Relaxed structures: Fm-3m KI(100) on P4/mbm RbAlF4(001)

1 cell of KI(100) on 1 of RbAlF4(001), with [01-1] along [100]; the film is strained by +2.3% and +2.3% in the plane and −0.3% along its normal. The learned potential PET-MAD placed the film on the substrate, for up to three pairs of terminations. DFT then relaxed up to 6 Å on each side of the interface, with the rest of the substrate held and the rest of the film rigid, and the same atoms of each slab alone.

The interface (6 Al, 24 F, 6 I, 6 K and 6 Rb atoms), relaxed in r2SCAN+rVV10:
48
Lattice="5.0745 0 0 0 5.0745 0 0 0 51.2" pbc="T T F"
Rb 5.069 2.533 6.565
F 2.532 2.54 7.363
F 5.064 5.07 7.363
F 1.499 1.03 9.132
F 4.051 1.52 9.128
Al 2.531 2.537 9.132
F 1.009 3.552 9.131
F 3.562 4.043 9.142
Al 5.068 5.074 9.132
F 5.071 0.003 10.894
F 2.53 2.534 10.894
Rb 2.537 0 12.281
Rb 0 2.537 12.281
F 0 0 13.635
F 2.537 2.537 13.635
Al 0 0 15.397
F 1.515 1.022 15.397
F 4.053 1.515 15.397
Al 2.537 2.537 15.397
F 1.022 3.559 15.397
F 3.559 4.053 15.397
F 0 0 17.16
F 2.537 2.537 17.16
Rb 2.537 0 18.514
Rb 0 2.537 18.514
F 5.023 0.051 19.882
F 2.582 2.491 19.883
F 1.013 3.555 21.532
F 1.505 1.01 21.641
Al 2.517 2.532 21.646
F 3.532 4.05 21.637
Al 5.06 5.063 21.642
F 4.015 1.49 21.731
F 2.447 2.582 23.419
F 0.033 4.988 23.392
Rb 2.569 0.046 24.184
K 2.37 2.618 27.144
I 4.933 0.084 27.195
I 2.365 2.619 30.635
K 4.901 0.082 30.658
I 4.891 0.08 34.138
K 2.354 2.618 34.138
K 4.891 0.08 37.634
I 2.354 2.618 37.634
I 4.886 0.081 41.122
K 2.366 2.627 41.138
K 4.894 0.083 44.594
I 2.355 2.618 44.635

The strained slab of Fm-3m KI(100) alone (6 I and 6 K atoms), relaxed in r2SCAN+rVV10:
12
Lattice="5.0745 0 0 0 5.0745 0 0 0 30.72" pbc="T T F"
I 4.9 0.092 6.613
K 2.362 2.621 6.679
K 4.891 0.082 10.104
I 2.359 2.623 10.136
I 4.885 0.079 13.61
K 2.348 2.616 13.61
K 4.885 0.079 17.107
I 2.348 2.616 17.107
I 4.88 0.08 20.594
K 2.36 2.626 20.61
K 4.888 0.082 24.067
I 2.349 2.617 24.107
